Relaxed structures from a DFT study of interstitial H in amorphous In-Ga-Zn oxide (In:Ga:Zn = 2:2:1)

They can include metastable forms and reference structures, such as a clean host or a free molecule. Learned potentials proposed many of the starting structures, and made any amorphous part.

A periodic cell (Ga28HIn28O98Zn14, charge +1), relaxed in r2SCAN:
169
Lattice="12.9176 0 0 0 12.9176 0 0 0 12.9176" pbc="T T T"
O 4.962 0.888 0.042
O 7.714 7.864 0.053
O 1.727 11.36 0.193
Ga 8.436 11.546 0.179
Ga 9.214 3.431 0.428
Ga 1.354 6.844 0.408
In 1.214 0.527 0.52
O 3.899 3.737 0.613
In 4.365 5.783 0.615
H 4.702 8.433 0.624
In 9.181 6.513 0.708
O 1.589 8.644 0.729
O 0.888 2.575 0.803
Ga 11.519 11 0.999
O 12.055 12.812 0.996
O 10.75 2.276 1.099
In 12.215 3.95 1.06
O 12.532 6.251 1.102
Ga 2.983 10.193 1.072
O 9.734 10.603 1.106
O 7.553 12.868 1.08
O 4.963 7.738 1.3
O 4.553 11.359 1.379
O 7.72 2.773 1.48
O 10.173 4.755 1.471
Ga 6.745 7.965 1.628
Zn 4.173 0.418 1.726
O 2.376 5.811 1.697
In 2.346 3.589 1.97
O 2.339 0.499 2.307
O 7.582 6.417 2.262
O 10.175 7.664 2.268
Zn 9.216 9.327 2.453
O 12.353 10.256 2.479
Zn 1.002 9.079 2.551
O 7.244 9.437 2.573
In 6.941 4.294 2.709
O 5.077 5.15 2.706
O 0.473 4.276 2.832
Ga 11.739 6.849 2.758
O 2.698 9.927 2.85
In 7.542 1.059 2.868
In 5.971 11.121 2.929
In 11.419 1.178 2.955
O 5.501 0.431 3.117
O 9.493 0.498 3.322
Zn 10.067 4.479 3.392
O 0.274 7.656 3.699
O 3.227 2.656 3.779
In 1.661 6.032 3.892
Ga 2.037 1.218 3.965
O 10.992 2.944 3.967
O 9.896 10.387 3.964
Zn 8.127 6.779 4.14
O 3.36 7.25 4.069
O 0.274 1.753 4.239
O 6.863 2.619 4.198
O 8.36 4.788 4.212
O 11.468 5.641 4.158
Ga 4.827 6.181 4.216
Ga 11.803 10.658 4.163
O 7.427 11.877 4.284
Zn 5.059 1.821 4.373
Ga 12.631 3.692 4.516
Ga 9.241 12.07 4.486
O 11.889 12.461 4.506
O 6.244 7.286 4.641
In 3.456 9.265 4.693
O 5.033 10.581 4.726
O 1.404 4.346 5.169
O 9.404 7.375 5.36
O 1.59 9.801 5.451
O 1.92 0.344 5.621
Zn 3.198 3.548 5.708
O 4.492 5.084 5.699
O 11.731 9.658 5.696
Ga 0.011 0.43 5.832
In 8.166 3.44 5.809
In 9.498 9.328 5.785
Zn 10.63 5.902 5.988
In 0.248 8.165 6.019
In 6.385 11.33 6.118
O 4.443 1.873 6.175
O 1.642 6.652 6.229
Ga 6.2 7.955 6.348
O 9.525 11.733 6.257
O 11.953 4.148 6.391
O 9.518 2.021 6.522
O 7.41 9.373 6.569
O 6.876 0.368 6.69
O 4.438 8.501 6.74
O 9.282 4.834 7.02
Ga 1.428 10.607 7.104
O 12.278 1.46 7.246
O 6.513 3.567 7.161
O 0.048 11.839 7.237
In 3.187 0.6 7.31
Ga 10.979 2.864 7.318
In 0.823 4.895 7.291
Ga 5.476 5.091 7.273
O 6.793 6.446 7.302
O 11.802 7.004 7.273
Zn 11.129 11.139 7.376
Ga 5.965 1.831 7.463
O 2.429 3.469 7.524
In 8.894 0.33 7.637
In 3.094 7.185 7.718
O 10.039 9.553 7.829
O 2.903 11.449 7.757
O 1.279 8.925 7.946
O 5.761 10.98 8.107
Ga 8.294 5.75 8.269
Ga 10.677 7.902 8.399
O 4.517 5.867 8.61
O 4.782 1.05 8.684
In 8.004 9.436 8.696
O 8.999 7.348 8.815
O 10.678 12.464 8.836
O 7.613 1.51 8.889
O 1.658 6.189 8.937
In 4.093 10.17 8.883
O 8.147 11.544 8.891
O 1.894 1.009 9.015
In 12.621 0.309 9.074
O 10.487 3.077 9.114
Ga 2 2.902 9.201
O 0.331 3.73 9.229
In 6.337 12.654 9.31
O 7.776 4.687 9.698
In 0.656 7.839 9.692
O 3.822 8.295 9.703
Zn 8.631 2.875 9.819
O 11.643 8.458 9.876
Zn 5.388 6.983 10.02
O 6.623 8.613 10.071
Zn 9.531 11.664 10.207
Ga 11.873 3.247 10.338
O 0.798 11.893 10.424
Ga 2.468 12.738 10.449
O 3.974 11.644 10.479
O 2.909 3.662 10.577
Zn 2.207 5.427 10.715
O 12.158 1.463 10.845
O 9.166 9.678 10.827
O 1.615 9.234 10.88
O 6.74 12.685 11.278
Ga 6.901 4.71 11.361
Ga 10.749 8.944 11.439
O 6.096 3.037 11.492
O 0.636 6.492 11.495
Ga 3.163 8.453 11.479
Ga 7.545 9.023 11.61
O 5.616 5.965 11.676
Ga 0.763 10.573 11.744
O 2.477 1.013 11.816
O 9.002 2.249 11.838
In 4.052 2.501 11.887
O 11.555 4.159 11.902
Zn 11.77 6.067 11.975
O 9.695 12.291 11.959
O 3.032 6.713 12.095
O 10.409 7.325 12.139
In 10.796 1.035 12.345
O 11.949 10.145 12.287
In 5.217 11.621 12.287
In 7.028 1.452 12.499
O 8.247 4.87 12.617
O 4.106 9.558 12.558
O 7.01 10.453 12.626

A periodic cell (Ga28HIn28O98Zn14, charge +1), relaxed in HSE06:
169
Lattice="12.9176 0 0 0 12.9176 0 0 0 12.9176" pbc="T T T"
O 4.963 0.896 0.046
O 7.738 7.892 0.064
O 1.724 11.36 0.203
Ga 8.455 11.573 0.171
Ga 9.203 3.438 0.422
Ga 1.352 6.844 0.412
In 1.218 0.521 0.557
O 3.868 3.751 0.615
In 4.357 5.781 0.614
H 4.701 8.419 0.628
In 9.185 6.515 0.699
O 1.591 8.639 0.729
O 0.882 2.559 0.841
O 7.605 0.02 1.032
Ga 11.526 11.008 0.998
O 12.059 12.816 0.995
O 10.742 2.265 1.102
In 12.208 3.931 1.065
O 12.538 6.24 1.105
Ga 2.988 10.195 1.078
O 9.739 10.646 1.122
O 4.977 7.721 1.285
O 4.577 11.35 1.385
O 7.717 2.815 1.486
O 10.176 4.751 1.454
Ga 6.751 7.957 1.625
Zn 4.194 0.403 1.736
O 2.371 5.81 1.702
In 2.33 3.599 1.975
O 10.18 7.67 2.246
O 2.354 0.477 2.323
O 7.592 6.413 2.253
Zn 9.216 9.338 2.439
Zn 0.996 9.089 2.546
O 12.345 10.267 2.486
O 7.231 9.437 2.56
In 6.943 4.307 2.722
O 5.091 5.156 2.704
Ga 11.734 6.846 2.749
In 7.545 1.096 2.824
O 0.462 4.28 2.826
O 2.711 9.904 2.85
In 11.388 1.171 2.972
In 5.952 11.097 2.969
O 5.543 0.42 3.113
O 9.458 0.498 3.351
Zn 10.069 4.473 3.377
O 0.271 7.649 3.69
O 3.217 2.65 3.766
In 1.649 6.041 3.877
Ga 2.03 1.214 3.964
O 11 2.942 3.955
O 9.883 10.386 3.975
O 11.454 5.644 4.147
Zn 8.114 6.767 4.145
O 3.352 7.232 4.079
O 0.273 1.753 4.241
O 6.869 2.62 4.191
O 8.364 4.776 4.212
Ga 4.82 6.171 4.219
Ga 11.781 10.67 4.163
O 7.399 11.802 4.331
Zn 5.065 1.822 4.356
Ga 12.636 3.691 4.51
Ga 9.194 12.054 4.49
O 11.896 12.47 4.496
O 6.239 7.27 4.645
In 3.448 9.241 4.698
O 5.004 10.571 4.749
O 1.406 4.37 5.149
O 9.397 7.396 5.341
O 1.601 9.783 5.467
O 1.917 0.356 5.628
Zn 3.191 3.549 5.698
O 4.508 5.062 5.693
O 11.735 9.66 5.686
Ga 0.013 0.432 5.832
In 8.165 3.444 5.814
In 9.498 9.329 5.791
Zn 10.62 5.918 5.975
In 0.249 8.17 6.027
In 6.359 11.293 6.148
O 4.428 1.843 6.158
O 1.633 6.659 6.252
O 9.537 11.744 6.252
O 11.974 4.139 6.387
Ga 6.197 7.936 6.351
O 9.512 2.034 6.532
O 7.402 9.355 6.592
O 6.868 0.33 6.715
O 4.432 8.458 6.71
O 9.275 4.841 7.007
O 6.502 3.545 7.148
Ga 1.426 10.602 7.108
O 12.272 1.449 7.249
O 11.79 7.016 7.249
O 0.056 11.84 7.233
In 3.184 0.58 7.315
Ga 10.987 2.865 7.312
In 0.831 4.902 7.282
Ga 5.477 5.083 7.272
O 6.797 6.428 7.297
Ga 5.945 1.812 7.423
Zn 11.133 11.139 7.365
O 2.424 3.488 7.516
In 8.902 0.325 7.626
In 3.094 7.192 7.723
O 10.041 9.546 7.823
O 2.898 11.442 7.764
O 1.254 8.932 7.955
O 5.735 10.973 8.132
Ga 8.298 5.748 8.267
Ga 10.685 7.901 8.395
O 4.524 5.886 8.596
O 4.792 1.028 8.658
In 8.016 9.42 8.7
O 9.01 7.342 8.803
O 10.683 12.461 8.822
O 7.649 1.491 8.886
O 1.661 6.207 8.942
In 4.071 10.213 8.945
O 8.152 11.521 8.88
O 1.902 1.018 9.02
In 12.614 0.305 9.07
O 10.503 3.107 9.102
Ga 2.006 2.911 9.19
O 0.344 3.739 9.229
In 6.369 12.659 9.276
O 7.77 4.685 9.692
In 0.668 7.847 9.703
O 3.827 8.325 9.72
Zn 8.648 2.881 9.8
O 11.65 8.432 9.874
Zn 5.389 6.995 10.029
O 6.657 8.606 10.081
Zn 9.545 11.65 10.192
Ga 11.885 3.249 10.329
O 0.787 11.91 10.436
O 3.928 11.651 10.526
Ga 2.445 12.766 10.477
O 2.913 3.653 10.574
Zn 2.208 5.426 10.713
O 12.13 1.462 10.824
O 9.192 9.673 10.832
O 1.613 9.242 10.888
O 6.691 12.702 11.248
Ga 6.903 4.713 11.359
Ga 10.766 8.929 11.438
O 6.081 3.049 11.509
O 0.646 6.502 11.501
Ga 3.154 8.458 11.499
Ga 7.567 9.04 11.616
O 5.619 5.962 11.681
Ga 0.764 10.583 11.748
O 2.462 1.027 11.849
O 8.999 2.258 11.84
In 4.042 2.508 11.909
O 11.592 4.145 11.905
O 9.703 12.307 11.938
Zn 11.786 6.054 11.988
O 3.035 6.715 12.1
O 10.425 7.317 12.143
In 10.792 1.045 12.342
O 11.952 10.144 12.29
In 5.219 11.634 12.291
In 7.023 1.455 12.453
O 8.263 4.883 12.594
O 4.105 9.556 12.574
O 7.033 10.491 12.6

A periodic cell (Ga28In28O98Zn14), relaxed in r2SCAN:
168
Lattice="12.9176 0 0 0 12.9176 0 0 0 12.9176" pbc="T T T"
O 4.968 0.905 0.069
O 7.681 7.871 0.064
O 1.761 11.339 0.233
Ga 8.463 11.554 0.176
Ga 9.223 3.44 0.422
Ga 1.37 6.844 0.398
In 1.248 0.494 0.54
O 3.897 3.82 0.578
In 4.388 5.879 0.667
In 9.142 6.525 0.719
O 1.626 8.639 0.72
O 0.914 2.552 0.822
Ga 11.536 10.994 0.994
O 12.066 12.809 1.006
O 10.764 2.278 1.102
In 12.235 3.941 1.058
O 12.538 6.258 1.103
Ga 3.104 10.085 1.063
O 9.751 10.601 1.108
O 7.605 12.894 1.071
O 4.605 11.343 1.391
O 7.733 2.783 1.481
O 10.183 4.763 1.456
O 4.862 7.692 1.473
Ga 6.602 7.953 1.594
Zn 4.19 0.376 1.746
O 2.351 5.818 1.716
In 2.377 3.61 1.962
O 7.554 6.398 2.244
O 2.357 0.475 2.333
O 10.165 7.656 2.28
Zn 9.185 9.314 2.435
Zn 1.031 9.096 2.536
O 12.365 10.247 2.475
O 7.238 9.396 2.556
In 6.946 4.301 2.718
O 0.473 4.26 2.83
O 5.038 5.023 2.8
Ga 11.741 6.858 2.751
O 2.733 9.917 2.843
In 7.554 1.06 2.868
In 5.996 11.076 2.934
In 11.429 1.174 2.953
O 5.526 0.425 3.129
O 9.504 0.495 3.333
Zn 10.078 4.483 3.375
O 0.276 7.671 3.69
O 3.227 2.661 3.776
In 1.649 6.032 3.876
Ga 2.041 1.225 3.968
O 10.992 2.943 3.963
O 9.901 10.374 3.955
Zn 8.122 6.796 4.095
O 3.342 7.231 4.125
O 0.274 1.747 4.246
O 6.891 2.61 4.206
O 8.381 4.795 4.213
O 11.479 5.645 4.154
Ga 4.826 6.181 4.204
Ga 11.805 10.645 4.155
O 7.443 11.848 4.287
Zn 5.068 1.842 4.351
Ga 12.633 3.69 4.515
Ga 9.253 12.057 4.484
O 11.898 12.449 4.505
O 6.246 7.271 4.657
In 3.471 9.25 4.683
O 5.042 10.572 4.734
O 1.403 4.351 5.165
O 9.388 7.372 5.346
O 1.6 9.794 5.446
O 1.924 0.348 5.624
Zn 3.209 3.567 5.701
O 4.478 5.111 5.732
O 11.734 9.655 5.696
Ga 0.015 0.424 5.834
In 8.187 3.441 5.802
In 9.501 9.32 5.782
Zn 10.621 5.907 5.973
In 0.255 8.164 6.02
In 6.392 11.33 6.118
O 4.449 1.879 6.156
O 1.632 6.645 6.247
O 9.534 11.726 6.258
O 11.956 4.14 6.389
Ga 6.206 7.949 6.354
O 9.529 2.016 6.528
O 7.418 9.369 6.578
O 6.892 0.373 6.672
O 4.447 8.499 6.747
O 9.293 4.835 7.02
O 6.528 3.57 7.149
Ga 1.438 10.602 7.097
O 0.057 11.834 7.236
In 3.196 0.607 7.305
O 12.283 1.45 7.251
Ga 10.989 2.857 7.323
In 0.824 4.895 7.29
Ga 5.486 5.09 7.28
O 6.798 6.45 7.328
O 11.794 7 7.259
Ga 5.976 1.834 7.435
Zn 11.139 11.132 7.372
O 2.426 3.461 7.514
In 8.896 0.323 7.64
In 3.109 7.17 7.713
O 2.913 11.448 7.738
O 10.049 9.546 7.83
O 1.26 8.929 7.946
O 5.761 10.997 8.097
Ga 8.305 5.745 8.272
Ga 10.69 7.895 8.405
O 4.522 5.853 8.621
O 4.791 1.076 8.661
In 8.02 9.436 8.702
O 9.013 7.342 8.822
O 10.689 12.453 8.836
O 7.619 1.506 8.885
O 1.67 6.185 8.944
In 4.099 10.18 8.886
O 8.145 11.548 8.898
O 1.896 1.011 9.012
In 12.636 0.292 9.081
O 10.492 3.077 9.117
Ga 2.003 2.905 9.195
O 0.33 3.725 9.216
In 6.319 12.664 9.316
O 7.787 4.676 9.693
In 0.681 7.839 9.711
O 3.835 8.296 9.683
Zn 8.634 2.866 9.826
O 11.654 8.438 9.884
Zn 5.405 6.993 10.009
O 6.634 8.631 10.067
Zn 9.537 11.657 10.207
Ga 11.881 3.247 10.337
O 4.026 11.727 10.409
O 0.825 11.889 10.445
Ga 2.484 12.755 10.45
O 2.911 3.656 10.571
Zn 2.248 5.437 10.72
O 12.167 1.463 10.839
O 9.18 9.673 10.828
O 1.647 9.224 10.884
O 6.738 12.71 11.279
Ga 6.901 4.72 11.354
Ga 10.764 8.942 11.446
O 6.105 3.039 11.488
O 0.635 6.48 11.502
Ga 3.222 8.457 11.49
O 5.631 5.981 11.648
Ga 7.543 9.026 11.621
O 2.492 1.02 11.825
O 9.018 2.247 11.839
Ga 0.819 10.56 11.777
In 4.06 2.522 11.907
O 11.574 4.156 11.905
Zn 11.766 6.074 12.002
O 9.73 12.285 11.955
O 3.038 6.719 12.082
O 10.403 7.332 12.162
O 11.979 10.136 12.289
In 5.221 11.62 12.275
In 10.814 1.036 12.35
O 4.098 9.711 12.421
In 7.032 1.463 12.509
O 8.263 4.872 12.594
O 7.041 10.482 12.609

A periodic cell (Ga28HIn28O98Zn14, charge -1), relaxed in r2SCAN:
169
Lattice="12.9176 0 0 0 12.9176 0 0 0 12.9176" pbc="T T T"
O 4.918 0.807 0.133
O 7.638 7.876 0.052
O 0.842 11.423 0.258
Ga 8.563 11.555 0.25
Ga 9.18 3.467 0.431
Ga 1.462 6.796 0.406
In 1.11 0.555 0.53
O 3.799 3.753 0.577
In 4.492 5.804 0.584
In 9.122 6.542 0.724
O 0.872 2.588 0.838
O 1.952 8.553 0.753
Ga 11.808 11.069 0.906
In 12.203 3.997 1.044
H 6.083 4.972 0.99
O 11.882 0.061 1.138
O 10.698 2.387 1.054
O 12.606 6.305 1.079
O 9.938 10.697 1.124
O 7.639 12.888 1.099
Ga 3.754 9.323 1.304
O 4.724 11.133 1.437
O 7.713 2.772 1.475
O 10.17 4.83 1.453
O 4.879 7.785 1.519
Ga 6.671 8.015 1.641
O 2.46 5.819 1.736
Zn 4.116 0.162 1.783
In 2.358 3.617 2.004
O 10.215 7.699 2.24
O 2.277 0.382 2.307
O 7.567 6.511 2.315
Zn 9.3 9.38 2.373
Zn 1.17 9.237 2.455
O 12.444 10.243 2.472
In 6.808 4.359 2.635
O 7.333 9.448 2.569
Ga 11.798 6.927 2.721
O 0.47 4.32 2.809
In 7.512 1.081 2.876
In 11.362 1.223 2.922
O 2.946 9.773 2.9
In 6.063 11.094 3.016
O 5.475 0.392 3.144
O 4.91 4.781 3.32
O 9.454 0.603 3.425
Zn 10.05 4.563 3.362
O 0.353 7.729 3.628
O 3.145 2.604 3.788
Ga 1.983 1.164 3.937
O 10.993 3.016 3.906
In 1.684 6.081 3.851
O 9.904 10.412 3.951
O 11.478 5.715 4.119
Ga 11.806 10.659 4.112
O 0.238 1.76 4.239
O 6.845 2.596 4.195
O 8.316 4.782 4.151
Zn 8.102 6.789 4.157
O 3.384 7.228 4.239
Zn 5.005 1.907 4.287
O 7.483 11.87 4.336
Ga 12.64 3.718 4.482
Ga 4.806 6.125 4.487
Ga 9.301 12.104 4.508
O 11.827 12.464 4.498
O 6.242 7.246 4.778
In 3.512 9.239 4.828
O 5.118 10.521 4.81
O 1.403 4.397 5.145
O 9.355 7.376 5.408
O 1.636 9.826 5.501
O 1.877 0.324 5.611
O 11.731 9.652 5.639
In 8.16 3.412 5.726
Zn 3.172 3.581 5.727
Ga 12.874 0.452 5.813
In 9.519 9.339 5.769
Zn 10.612 5.899 5.931
In 0.256 8.197 6.009
O 4.404 1.897 6.135
O 4.306 5.297 6.142
In 6.462 11.329 6.16
O 11.928 4.146 6.341
O 1.613 6.68 6.263
O 9.518 11.703 6.284
O 9.503 2.014 6.506
Ga 6.243 7.94 6.461
O 6.905 0.398 6.649
O 7.447 9.358 6.647
O 4.467 8.455 6.878
O 9.282 4.798 6.983
O 6.519 3.531 7.113
Ga 1.353 10.648 7.135
O 12.238 1.502 7.228
O 11.821 6.913 7.204
O 12.912 11.904 7.191
In 3.178 0.567 7.272
Ga 10.929 2.905 7.304
In 0.743 4.941 7.28
Ga 5.936 1.806 7.389
Zn 11.132 11.126 7.397
O 2.379 3.544 7.519
Ga 5.553 5.019 7.519
O 6.795 6.436 7.451
In 8.885 0.332 7.647
In 3.253 6.85 7.599
O 10.119 9.498 7.829
O 2.852 11.438 7.794
O 0.872 9.066 7.957
O 5.669 11.078 8.063
Ga 8.348 5.698 8.292
Ga 10.753 7.825 8.363
O 4.763 1.067 8.631
In 8.111 9.381 8.736
O 9.068 7.292 8.818
O 10.653 12.471 8.836
O 7.609 1.474 8.907
O 4.564 5.744 8.852
O 1.714 6.176 8.92
In 4.097 10.119 8.861
O 8.111 11.513 8.875
In 12.585 0.368 9.039
O 1.888 1.044 8.973
O 10.464 3.095 9.112
Ga 1.975 2.93 9.177
O 0.289 3.734 9.19
In 6.292 12.66 9.321
O 7.732 4.617 9.663
In 0.753 7.85 9.669
O 3.748 8.277 9.7
Zn 8.613 2.83 9.857
O 11.661 8.22 9.903
O 6.602 8.694 10.049
Zn 5.393 7.082 10.055
Zn 9.482 11.67 10.202
O 0.804 11.874 10.221
Ga 11.859 3.271 10.335
O 3.982 11.661 10.428
Ga 2.47 12.727 10.363
O 2.875 3.599 10.598
Zn 2.349 5.437 10.694
O 12.136 1.479 10.848
O 9.141 9.63 10.765
O 1.602 9.266 10.915
O 6.658 12.723 11.282
Ga 6.884 4.693 11.364
Ga 10.703 8.853 11.374
O 6.047 3.022 11.538
O 0.726 6.5 11.502
Ga 3.157 8.483 11.518
O 5.688 6.026 11.611
Ga 7.503 9.055 11.622
Ga 0.61 10.624 11.567
O 2.452 0.892 11.831
O 8.96 2.255 11.826
O 11.61 4.214 11.88
O 9.682 12.332 11.916
In 4 2.428 11.952
Zn 11.835 6.135 11.961
O 3.124 6.694 12.078
O 11.829 10.1 12.119
O 10.372 7.274 12.15
In 5.22 11.57 12.304
In 10.748 1.078 12.357
O 4.25 9.601 12.397
In 6.997 1.441 12.548
O 8.313 4.891 12.521
O 7.124 10.521 12.627

A periodic cell (Ga28HIn28O98Zn14, charge -1), relaxed in HSE06:
169
Lattice="12.9176 0 0 0 12.9176 0 0 0 12.9176" pbc="T T T"
O 4.907 0.813 0.113
O 7.668 7.927 0.085
O 0.81 11.441 0.243
Ga 8.573 11.591 0.244
Ga 1.452 6.811 0.398
Ga 9.155 3.474 0.46
In 4.474 5.835 0.51
In 1.097 0.553 0.558
O 3.766 3.789 0.551
In 9.128 6.556 0.719
O 1.963 8.56 0.738
O 0.832 2.58 0.843
Ga 11.8 11.08 0.908
O 7.679 0.058 1.039
In 12.173 3.99 1.046
O 11.87 0.073 1.143
O 10.682 2.388 1.064
H 5.991 5.032 1.094
O 12.607 6.314 1.075
O 9.929 10.731 1.135
Ga 3.772 9.323 1.308
O 10.165 4.839 1.448
O 7.706 2.831 1.53
O 4.89 7.786 1.489
O 4.744 11.136 1.453
O 2.454 5.823 1.719
Ga 6.674 8.027 1.655
Zn 4.132 0.171 1.78
In 2.304 3.631 1.947
O 10.217 7.716 2.223
O 2.277 0.348 2.302
O 7.58 6.524 2.32
Zn 9.28 9.393 2.363
Zn 1.176 9.245 2.452
O 12.444 10.255 2.471
In 6.855 4.414 2.642
O 7.302 9.473 2.578
Ga 11.79 6.929 2.712
In 7.512 1.116 2.844
O 0.443 4.332 2.79
In 11.33 1.203 2.932
O 2.972 9.708 2.917
O 5.492 0.455 3.124
In 6.019 11.107 3.075
O 9.425 0.552 3.407
Zn 10.058 4.548 3.358
O 5.039 4.537 3.578
O 0.358 7.716 3.611
O 3.077 2.627 3.694
In 1.676 6.079 3.815
Ga 1.973 1.16 3.913
O 11 3 3.896
O 9.883 10.403 3.962
Zn 4.997 2.14 4.121
O 11.461 5.723 4.107
Ga 11.781 10.669 4.101
O 0.235 1.758 4.233
O 8.332 4.771 4.166
Zn 8.107 6.771 4.179
O 3.425 7.126 4.217
O 6.928 2.504 4.3
O 7.435 11.825 4.416
Ga 12.646 3.704 4.466
Ga 9.243 12.081 4.513
O 11.84 12.47 4.476
Ga 4.825 6.023 4.558
O 6.246 7.173 4.793
In 3.539 9.147 4.834
O 5.084 10.507 4.846
O 1.399 4.421 5.116
O 9.361 7.391 5.407
O 1.682 9.76 5.519
O 1.868 0.329 5.59
O 11.742 9.643 5.612
Zn 3.127 3.582 5.707
Ga 12.873 0.447 5.801
In 8.175 3.41 5.755
In 9.527 9.339 5.779
Zn 10.613 5.906 5.922
O 4.31 1.871 5.988
In 0.258 8.191 6.013
O 4.298 5.262 6.217
In 6.43 11.27 6.219
O 11.954 4.138 6.33
O 1.617 6.685 6.278
O 9.556 11.707 6.275
O 9.526 2.023 6.52
Ga 6.258 7.886 6.469
O 7.441 9.318 6.667
O 6.894 0.341 6.792
O 4.478 8.373 6.821
O 9.281 4.8 6.979
Ga 5.791 1.783 7.134
O 6.501 3.471 7.141
Ga 1.358 10.629 7.113
O 12.242 1.49 7.23
O 11.827 6.904 7.193
O 0.017 11.9 7.159
In 3.128 0.548 7.259
Ga 10.955 2.911 7.301
In 0.746 4.956 7.271
Zn 11.169 11.09 7.391
O 2.352 3.54 7.502
O 6.805 6.385 7.461
In 8.968 0.318 7.645
Ga 5.562 4.979 7.578
In 3.272 6.824 7.593
O 10.133 9.473 7.816
O 2.843 11.43 7.779
O 0.79 9.093 7.96
O 5.658 11.063 8.121
Ga 8.367 5.689 8.304
Ga 10.769 7.813 8.36
O 4.769 1.071 8.509
In 8.127 9.357 8.748
O 9.087 7.281 8.811
O 8.139 11.458 8.837
O 10.695 12.42 8.828
O 4.575 5.761 8.879
O 1.726 6.207 8.914
In 12.573 0.369 9.033
O 1.886 1.057 8.977
In 4.062 10.208 8.958
O 7.895 1.343 9.076
O 10.52 3.177 9.099
Ga 1.987 2.942 9.169
O 0.325 3.77 9.207
In 6.389 12.74 9.207
O 7.756 4.611 9.678
In 0.759 7.867 9.659
O 3.757 8.339 9.72
Zn 8.702 2.857 9.871
O 11.666 8.183 9.908
Zn 5.388 7.115 10.076
O 6.645 8.672 10.074
Zn 9.474 11.681 10.187
O 0.766 11.907 10.237
Ga 11.895 3.292 10.337
Ga 2.411 12.777 10.409
O 3.87 11.676 10.494
O 2.905 3.604 10.577
Zn 2.348 5.445 10.677
O 12.098 1.491 10.827
O 9.158 9.627 10.77
O 1.577 9.285 10.909
O 6.547 12.734 11.199
Ga 6.892 4.689 11.366
Ga 10.708 8.839 11.368
O 0.737 6.514 11.502
Ga 3.13 8.522 11.532
O 6.039 3.03 11.554
O 5.701 6.023 11.612
Ga 7.525 9.084 11.636
Ga 0.578 10.638 11.559
O 2.409 0.95 11.858
O 8.955 2.283 11.866
O 11.639 4.217 11.886
O 9.679 12.361 11.899
In 3.996 2.443 11.964
Zn 11.848 6.137 11.965
O 3.124 6.724 12.049
O 10.374 7.266 12.146
O 11.815 10.093 12.125
In 5.2 11.586 12.294
In 10.737 1.101 12.36
O 4.239 9.628 12.406
In 6.995 1.415 12.454
O 8.283 4.904 12.559
O 7.136 10.576 12.595
